Relaxed surfaces of FeCo3B4 (Pm)

Miller indices refer to the conventional cell with roughly a = 5.3 Å, b = 3.0 Å, c = 4.0 Å, beta = 90.0°. A slab's termination, or an adsorbate's site, needn't be the most stable one. Unless it was free, the lattice is the bulk crystal's, which may come from another functional.

A (210) slab (20 B, 15 Co and 5 Fe atoms, net moment 9 μB), relaxed in r2SCAN with the first 20 atoms held:
40
Lattice="3.9219 0 0 -0.0807 7.9568 0 0 0 22.7513" pbc="T T F"
B 3.352 1.806 5.89
B 2.388 5.788 5.882
Co 3.335 3.88 5.996
Co 2.346 7.874 6.084
B 0.456 0.439 6.407
Co 1.411 2.269 6.395
B 1.407 4.399 6.379
Fe 0.398 6.239 6.415
B 2.353 3.512 7.774
B 3.316 7.496 7.795
Co 3.36 1.617 7.947
Co 2.349 5.607 7.962
Co 1.405 0.015 8.352
Fe 0.409 4.003 8.363
B 1.427 2.124 8.491
B 0.353 6.135 8.528
B 2.371 1.227 9.756
B 3.293 5.22 9.773
Co 2.34 3.356 9.918
Co 3.282 7.327 9.909
Fe 0.412 1.715 10.338
Co 1.321 5.693 10.331
B 0.346 3.852 10.484
B 1.349 7.792 10.457
B 3.274 2.936 11.74
B 2.302 6.891 11.733
Co 2.336 1.074 11.922
Co 3.262 5.022 11.892
Co 1.306 3.412 12.266
Fe 0.327 7.416 12.283
B 1.342 5.51 12.448
B 0.348 1.568 12.484
Co 3.265 2.784 13.793
B 2.24 4.634 13.846
Co 2.25 6.784 13.831
B 3.265 0.678 13.902
Co 1.295 1.152 14.199
B 1.277 3.233 14.335
Fe 0.293 5.164 14.281
B 0.29 7.262 14.376

A (210) slab (20 B, 15 Co and 5 Fe atoms, net moment 9 μB), relaxed in r2SCAN with the first 20 atoms held:
40
Lattice="3.9219 0 0 -0.0807 7.9568 0 0 0 22.7513" pbc="T T F"
B 1.298 3.244 5.92
B 0.302 7.277 5.882
Fe 0.305 5.179 5.974
Co 1.311 1.164 6.067
B 3.276 0.692 6.364
B 2.254 4.644 6.417
Co 2.259 6.795 6.425
Co 3.284 2.797 6.456
B 0.35 1.575 7.775
B 1.354 5.518 7.808
Co 1.32 3.423 7.987
Fe 0.329 7.426 7.972
Co 2.34 1.076 8.366
Co 3.282 5.047 8.374
B 3.293 2.94 8.51
B 2.291 6.903 8.528
B 0.353 3.855 9.756
B 1.346 7.801 9.793
Fe 0.409 1.723 9.92
Co 1.325 5.692 9.931
Co 2.344 3.356 10.343
Co 3.28 7.339 10.358
B 2.369 1.235 10.491
B 3.302 5.224 10.47
B 0.364 6.123 11.722
B 1.414 2.124 11.771
Co 1.404 0.029 11.914
Fe 0.415 3.995 11.895
Co 3.355 1.616 12.312
Co 2.356 5.603 12.285
B 2.355 3.508 12.482
B 3.318 7.492 12.461
Fe 0.404 6.237 13.834
B 0.458 0.436 13.855
Co 1.41 2.267 13.862
B 1.41 4.399 13.873
Co 2.351 7.876 14.17
Co 3.337 3.879 14.261
B 3.352 1.805 14.37
B 2.393 5.789 14.368

A (210) slab with H2O added as an adsorbate (40 B, 30 Co, 10 Fe, 2 H and 1 O atoms, net moment 17.9 μB), relaxed in r2SCAN with the first 40 atoms held:
83
Lattice="7.8439 0 0 -0.0807 7.9568 0 0 0 22.7513" pbc="T T F"
B 3.352 1.806 5.89
B 7.274 1.806 5.89
B 2.388 5.788 5.882
B 6.31 5.788 5.882
Co 3.335 3.88 5.996
Co 7.257 3.88 5.996
Co 2.346 7.874 6.084
Co 6.268 7.874 6.084
B 0.456 0.439 6.407
B 4.377 0.439 6.407
Co 1.411 2.269 6.395
Co 5.333 2.269 6.395
B 1.407 4.399 6.379
B 5.329 4.399 6.379
Fe 0.398 6.239 6.415
Fe 4.32 6.239 6.415
B 2.353 3.512 7.774
B 6.275 3.512 7.774
B 3.316 7.496 7.795
B 7.238 7.496 7.795
Co 3.36 1.617 7.947
Co 7.282 1.617 7.947
Co 2.349 5.607 7.962
Co 6.271 5.607 7.962
Co 1.405 0.015 8.352
Co 5.327 0.015 8.352
Fe 0.409 4.003 8.363
Fe 4.331 4.003 8.363
B 1.427 2.124 8.491
B 5.349 2.124 8.491
B 0.353 6.135 8.528
B 4.274 6.135 8.528
B 2.371 1.227 9.756
B 6.293 1.227 9.756
B 3.293 5.22 9.773
B 7.215 5.22 9.773
Co 2.34 3.356 9.918
Co 6.262 3.356 9.918
Co 3.282 7.327 9.909
Co 7.204 7.327 9.909
Fe 0.414 1.716 10.337
Fe 4.332 1.716 10.333
Co 1.325 5.688 10.335
Co 5.239 5.691 10.335
B 0.345 3.851 10.483
B 4.265 3.856 10.488
B 1.35 7.789 10.456
B 5.271 7.792 10.455
B 3.28 2.936 11.732
B 7.195 2.936 11.742
B 2.305 6.888 11.732
B 6.222 6.89 11.732
Co 2.331 1.082 11.924
Co 6.263 1.065 11.906
Co 3.271 5.022 11.928
Co 7.182 5.021 11.887
Co 1.305 3.408 12.268
Co 5.23 3.417 12.266
Fe 0.329 7.412 12.283
Fe 4.249 7.421 12.274
B 1.339 5.51 12.447
B 0.338 1.567 12.485
B 4.281 1.566 12.47
B 5.26 5.509 12.462
Co 3.26 2.767 13.778
Co 7.193 2.78 13.8
B 2.236 4.63 13.836
B 6.154 4.628 13.83
Co 2.25 6.78 13.831
Co 6.162 6.779 13.828
B 3.264 0.673 13.889
B 7.187 0.673 13.894
Co 1.295 1.147 14.194
Co 5.221 1.144 14.184
B 1.28 3.234 14.34
B 5.215 3.202 14.313
Fe 0.287 5.167 14.267
Fe 4.212 5.147 14.404
B 0.29 7.257 14.377
B 4.218 7.268 14.358
O 3.82 4.961 16.507
H 3.41 4.088 16.573
H 3.11 5.597 16.663

A (210) slab with H2O added as an adsorbate (40 B, 30 Co, 10 Fe, 2 H and 1 O atoms, net moment 19.4 μB), relaxed in r2SCAN with the first 40 atoms held:
83
Lattice="7.8439 0 0 -0.0807 7.9568 0 0 0 22.7513" pbc="T T F"
B 1.298 3.244 5.92
B 5.22 3.244 5.92
B 0.302 7.277 5.882
B 4.224 7.277 5.882
Fe 0.305 5.179 5.974
Fe 4.227 5.179 5.974
Co 1.311 1.164 6.067
Co 5.233 1.164 6.067
B 3.276 0.692 6.364
B 7.198 0.692 6.364
B 2.254 4.644 6.417
B 6.176 4.644 6.417
Co 2.259 6.795 6.425
Co 6.181 6.795 6.425
Co 3.284 2.797 6.456
Co 7.206 2.797 6.456
B 0.35 1.575 7.775
B 4.272 1.575 7.775
B 1.354 5.518 7.808
B 5.276 5.518 7.808
Co 1.32 3.423 7.987
Co 5.242 3.423 7.987
Fe 0.329 7.426 7.972
Fe 4.251 7.426 7.972
Co 2.34 1.076 8.366
Co 6.262 1.076 8.366
Co 3.282 5.047 8.374
Co 7.204 5.047 8.374
B 3.293 2.94 8.51
B 7.215 2.94 8.51
B 2.291 6.903 8.528
B 6.213 6.903 8.528
B 0.353 3.855 9.756
B 4.274 3.855 9.756
B 1.346 7.801 9.793
B 5.268 7.801 9.793
Fe 0.409 1.723 9.92
Fe 4.331 1.723 9.92
Co 1.325 5.692 9.931
Co 5.246 5.692 9.931
Co 2.351 3.361 10.355
Co 6.254 3.363 10.354
Co 3.279 7.338 10.355
Co 7.202 7.342 10.353
B 2.367 1.24 10.487
B 6.29 1.237 10.489
B 3.306 5.219 10.472
B 7.224 5.227 10.464
B 0.365 6.125 11.713
B 4.281 6.123 11.719
B 1.424 2.128 11.778
B 5.335 2.121 11.768
Co 1.402 0.028 11.911
Co 5.327 0.023 11.909
Fe 0.421 3.988 11.891
Fe 4.323 4.005 11.954
Co 3.359 1.602 12.3
Co 7.282 1.61 12.309
Co 2.332 5.608 12.267
Co 6.292 5.599 12.283
B 2.378 3.503 12.543
B 6.288 3.504 12.478
B 3.313 7.489 12.451
B 7.242 7.489 12.458
B 4.384 0.425 13.849
Co 5.337 2.25 13.835
Fe 0.411 6.23 13.841
Fe 4.329 6.237 13.802
B 0.456 0.432 13.862
Co 1.407 2.26 13.854
B 1.431 4.396 13.895
B 5.334 4.386 13.874
Co 7.262 3.871 14.234
Co 2.355 7.881 14.162
Co 6.271 7.863 14.162
B 3.357 1.806 14.335
B 2.402 5.793 14.344
B 7.27 1.799 14.372
Co 3.355 3.899 14.389
B 6.308 5.773 14.371
O 3.483 3.882 16.501
H 4.247 3.322 16.685
H 3.753 4.78 16.728

A (210) slab with NH3 added as an adsorbate (40 B, 30 Co, 10 Fe, 3 H and 1 N atoms, net moment 21.1 μB), relaxed in r2SCAN with the first 40 atoms held:
84
Lattice="7.8439 0 0 -0.0807 7.9568 0 0 0 22.7513" pbc="T T F"
B 1.298 3.244 5.92
B 5.22 3.244 5.92
B 0.302 7.277 5.882
B 4.224 7.277 5.882
Fe 0.305 5.179 5.974
Fe 4.227 5.179 5.974
Co 1.311 1.164 6.067
Co 5.233 1.164 6.067
B 3.276 0.692 6.364
B 7.198 0.692 6.364
B 2.254 4.644 6.417
B 6.176 4.644 6.417
Co 2.259 6.795 6.425
Co 6.181 6.795 6.425
Co 3.284 2.797 6.456
Co 7.206 2.797 6.456
B 0.35 1.575 7.775
B 4.272 1.575 7.775
B 1.354 5.518 7.808
B 5.276 5.518 7.808
Co 1.32 3.423 7.987
Co 5.242 3.423 7.987
Fe 0.329 7.426 7.972
Fe 4.251 7.426 7.972
Co 2.34 1.076 8.366
Co 6.262 1.076 8.366
Co 3.282 5.047 8.374
Co 7.204 5.047 8.374
B 3.293 2.94 8.51
B 7.215 2.94 8.51
B 2.291 6.903 8.528
B 6.213 6.903 8.528
B 0.353 3.855 9.756
B 4.274 3.855 9.756
B 1.346 7.801 9.793
B 5.268 7.801 9.793
Fe 0.409 1.723 9.92
Fe 4.331 1.723 9.92
Co 1.325 5.692 9.931
Co 5.246 5.692 9.931
Co 2.35 3.36 10.355
Co 6.252 3.363 10.356
Co 3.279 7.336 10.355
Co 7.201 7.341 10.355
B 2.368 1.236 10.486
B 6.295 1.239 10.483
B 3.308 5.221 10.47
B 7.222 5.228 10.466
B 0.362 6.119 11.719
B 4.28 6.118 11.724
B 1.421 2.12 11.775
B 5.339 2.115 11.765
Co 1.405 0.023 11.912
Co 5.326 0.027 11.899
Fe 0.42 3.987 11.883
Fe 4.318 3.981 11.967
Co 3.364 1.595 12.299
Co 7.28 1.599 12.314
Co 2.347 5.595 12.271
Co 6.281 5.601 12.281
B 2.363 3.491 12.53
B 6.295 3.512 12.48
B 3.316 7.487 12.459
B 7.24 7.483 12.458
Co 1.394 2.256 13.846
Co 5.326 2.268 13.813
Fe 0.409 6.24 13.826
Fe 4.328 6.248 13.827
B 0.453 0.432 13.876
B 4.375 0.435 13.869
B 1.416 4.391 13.889
B 5.324 4.389 13.949
Co 7.261 3.905 14.206
Co 2.347 7.888 14.173
Co 6.266 7.878 14.157
B 3.342 1.821 14.328
Co 3.355 3.92 14.348
B 2.38 5.799 14.331
B 7.272 1.822 14.365
B 6.328 5.772 14.379
N 3.439 3.914 16.348
H 4.203 3.324 16.655
H 2.572 3.546 16.725
H 3.584 4.849 16.712

A (210) slab with NH3 added as an adsorbate (40 B, 30 Co, 10 Fe, 3 H and 1 N atoms, net moment 17.8 μB), relaxed in r2SCAN with the first 40 atoms held:
84
Lattice="7.8439 0 0 -0.0807 7.9568 0 0 0 22.7513" pbc="T T F"
B 3.352 1.806 5.89
B 7.274 1.806 5.89
B 2.388 5.788 5.882
B 6.31 5.788 5.882
Co 3.335 3.88 5.996
Co 7.257 3.88 5.996
Co 2.346 7.874 6.084
Co 6.268 7.874 6.084
B 0.456 0.439 6.407
B 4.377 0.439 6.407
Co 1.411 2.269 6.395
Co 5.333 2.269 6.395
B 1.407 4.399 6.379
B 5.329 4.399 6.379
Fe 0.398 6.239 6.415
Fe 4.32 6.239 6.415
B 2.353 3.512 7.774
B 6.275 3.512 7.774
B 3.316 7.496 7.795
B 7.238 7.496 7.795
Co 3.36 1.617 7.947
Co 7.282 1.617 7.947
Co 2.349 5.607 7.962
Co 6.271 5.607 7.962
Co 1.405 0.015 8.352
Co 5.327 0.015 8.352
Fe 0.409 4.003 8.363
Fe 4.331 4.003 8.363
B 1.427 2.124 8.491
B 5.349 2.124 8.491
B 0.353 6.135 8.528
B 4.274 6.135 8.528
B 2.371 1.227 9.756
B 6.293 1.227 9.756
B 3.293 5.22 9.773
B 7.215 5.22 9.773
Co 2.34 3.356 9.918
Co 6.262 3.356 9.918
Co 3.282 7.327 9.909
Co 7.204 7.327 9.909
Fe 0.41 1.717 10.332
Fe 4.336 1.716 10.338
Co 1.316 5.691 10.335
Co 5.247 5.687 10.335
B 0.342 3.856 10.489
B 4.267 3.851 10.483
B 1.349 7.792 10.455
B 5.271 7.788 10.456
B 3.272 2.937 11.744
B 7.201 2.934 11.732
B 2.299 6.89 11.731
B 6.227 6.886 11.733
Co 2.34 1.066 11.906
Co 6.253 1.081 11.924
Co 3.26 5.021 11.884
Co 7.19 5.018 11.933
Co 1.309 3.42 12.268
Co 5.224 3.406 12.272
Fe 0.328 7.42 12.272
Fe 4.25 7.414 12.282
B 5.259 5.507 12.449
B 0.36 1.565 12.467
B 4.257 1.567 12.485
B 1.338 5.51 12.463
Co 3.268 2.779 13.807
Co 7.176 2.761 13.773
B 2.234 4.628 13.823
B 6.16 4.63 13.849
Co 2.244 6.778 13.829
Co 6.172 6.779 13.828
B 3.264 0.672 13.893
B 7.186 0.671 13.89
Co 1.298 1.142 14.182
Co 5.216 1.145 14.191
B 1.29 3.198 14.306
B 5.198 3.234 14.342
Fe 4.21 5.169 14.259
Fe 0.288 5.143 14.402
B 0.299 7.265 14.35
B 4.213 7.256 14.377
N 0.037 4.98 16.486
H 7.352 4.136 16.678
H 7.371 5.779 16.845
H 0.931 4.919 16.958

A (210) slab with NH3 added as an adsorbate (40 B, 30 Co, 10 Fe, 3 H and 1 N atoms, net moment 17.6 μB), relaxed in r2SCAN with the first 40 atoms held:
84
Lattice="7.8439 0 0 -0.0807 7.9568 0 0 0 22.7513" pbc="T T F"
B 3.352 1.806 5.89
B 7.274 1.806 5.89
B 2.388 5.788 5.882
B 6.31 5.788 5.882
Co 3.335 3.88 5.996
Co 7.257 3.88 5.996
Co 2.346 7.874 6.084
Co 6.268 7.874 6.084
B 0.456 0.439 6.407
B 4.377 0.439 6.407
Co 1.411 2.269 6.395
Co 5.333 2.269 6.395
B 1.407 4.399 6.379
B 5.329 4.399 6.379
Fe 0.398 6.239 6.415
Fe 4.32 6.239 6.415
B 2.353 3.512 7.774
B 6.275 3.512 7.774
B 3.316 7.496 7.795
B 7.238 7.496 7.795
Co 3.36 1.617 7.947
Co 7.282 1.617 7.947
Co 2.349 5.607 7.962
Co 6.271 5.607 7.962
Co 1.405 0.015 8.352
Co 5.327 0.015 8.352
Fe 0.409 4.003 8.363
Fe 4.331 4.003 8.363
B 1.427 2.124 8.491
B 5.349 2.124 8.491
B 0.353 6.135 8.528
B 4.274 6.135 8.528
B 2.371 1.227 9.756
B 6.293 1.227 9.756
B 3.293 5.22 9.773
B 7.215 5.22 9.773
Co 2.34 3.356 9.918
Co 6.262 3.356 9.918
Co 3.282 7.327 9.909
Co 7.204 7.327 9.909
Fe 0.41 1.71 10.341
Fe 4.338 1.709 10.346
Co 1.32 5.694 10.33
Co 5.242 5.694 10.327
B 4.268 3.848 10.478
B 0.345 3.85 10.48
B 1.349 7.792 10.457
B 5.274 7.795 10.459
B 3.275 2.931 11.736
B 7.191 2.93 11.732
B 2.3 6.891 11.734
B 6.22 6.889 11.73
Co 2.334 1.076 11.927
Co 3.261 5.02 11.884
Co 7.181 5.016 11.88
Co 6.248 1.081 11.963
Co 1.302 3.414 12.262
Co 5.226 3.414 12.26
Fe 0.325 7.412 12.284
Fe 4.249 7.419 12.289
B 1.338 5.509 12.445
B 5.261 5.504 12.436
B 0.348 1.569 12.481
B 4.277 1.57 12.511
Co 3.247 2.786 13.782
Co 7.18 2.786 13.783
B 6.16 4.63 13.847
Co 2.243 6.779 13.836
Co 6.175 6.756 13.822
B 3.27 0.673 13.89
B 7.177 0.672 13.904
B 2.234 4.632 13.85
Co 1.291 1.144 14.188
Co 5.227 1.137 14.302
B 1.265 3.228 14.335
B 5.177 3.233 14.3
Fe 0.292 5.158 14.261
Fe 4.211 5.153 14.265
B 4.197 7.233 14.356
B 0.287 7.257 14.379
N 5.374 1.116 16.337
H 5.738 0.221 16.643
H 6.002 1.848 16.647
H 4.464 1.263 16.757
